Relaxed surfaces of Nb4N5 (I4/m)

Miller indices refer to the conventional cell with roughly a = 6.9 Å, c = 4.3 Å. A slab's termination, or an adsorbate's site, needn't be the most stable one. Unless it was free, the lattice is the bulk crystal's, which may come from another functional.

A (001) slab with CO added as an adsorbate (CN20Nb16O), relaxed in RPBE with the first 18 atoms held:
38
Lattice="6.9253 0 0 0 6.9253 0 0 0 21.2508" pbc="T T F"
N 0 0 5.92
N 2.786 1.293 6.06
N 5.632 2.786 6.06
N 1.293 4.14 6.06
N 4.14 5.632 6.06
Nb 4.853 0.837 6.254
Nb 0.837 2.072 6.254
Nb 6.089 4.853 6.254
Nb 2.072 6.089 6.254
Nb 2.77 1.513 8.243
Nb 5.412 2.77 8.243
Nb 1.513 4.155 8.243
Nb 4.155 5.412 8.243
N 4.794 0.644 8.286
N 0.644 2.132 8.286
N 3.463 3.463 8.303
N 6.281 4.794 8.286
N 2.132 6.281 8.286
N 4.106 5.594 10.425
Nb 4.965 0.669 10.512
N 2.82 1.329 10.468
Nb 0.681 1.925 10.504
N 5.589 2.81 10.476
N 1.318 4.113 10.465
Nb 6.188 4.994 10.519
Nb 2.015 6.214 10.479
N 0.016 6.912 10.454
Nb 2.631 1.421 12.496
Nb 5.549 2.64 12.495
Nb 1.45 4.282 12.478
Nb 4.358 5.606 12.631
N 2.178 6.249 12.642
N 4.799 0.737 12.695
N 0.684 2.165 12.676
N 6.325 4.745 12.671
N 3.443 3.414 12.803
C 4.547 5.646 14.806
O 4.724 5.694 15.948

A (001) slab with CO added as an adsorbate (CN20Nb16O), relaxed in RPBE with the first 18 atoms held:
38
Lattice="6.9253 0 0 0 6.9253 0 0 0 21.2508" pbc="T T F"
N 0 0 5.92
N 2.786 1.293 6.06
N 5.632 2.786 6.06
N 1.293 4.14 6.06
N 4.14 5.632 6.06
Nb 4.853 0.837 6.254
Nb 0.837 2.072 6.254
Nb 6.089 4.853 6.254
Nb 2.072 6.089 6.254
Nb 2.77 1.513 8.243
Nb 5.412 2.77 8.243
Nb 1.513 4.155 8.243
Nb 4.155 5.412 8.243
N 4.794 0.644 8.286
N 0.644 2.132 8.286
N 3.463 3.463 8.303
N 6.281 4.794 8.286
N 2.132 6.281 8.286
N 6.923 0.01 10.395
Nb 4.974 0.74 10.393
N 1.328 4.113 10.45
N 2.821 1.337 10.488
Nb 0.697 1.956 10.5
N 5.585 2.818 10.501
Nb 6.213 4.999 10.485
N 4.108 5.615 10.495
Nb 1.953 6.22 10.474
Nb 2.537 1.315 12.522
Nb 1.278 4.256 12.482
N 4.747 0.736 12.606
Nb 5.678 2.649 12.615
N 6.293 4.887 12.637
Nb 4.381 5.684 12.571
N 2.18 6.216 12.633
N 0.652 2.098 12.722
N 3.153 3.343 13.218
C 4.142 3.924 13.942
O 5.003 3.161 14.59
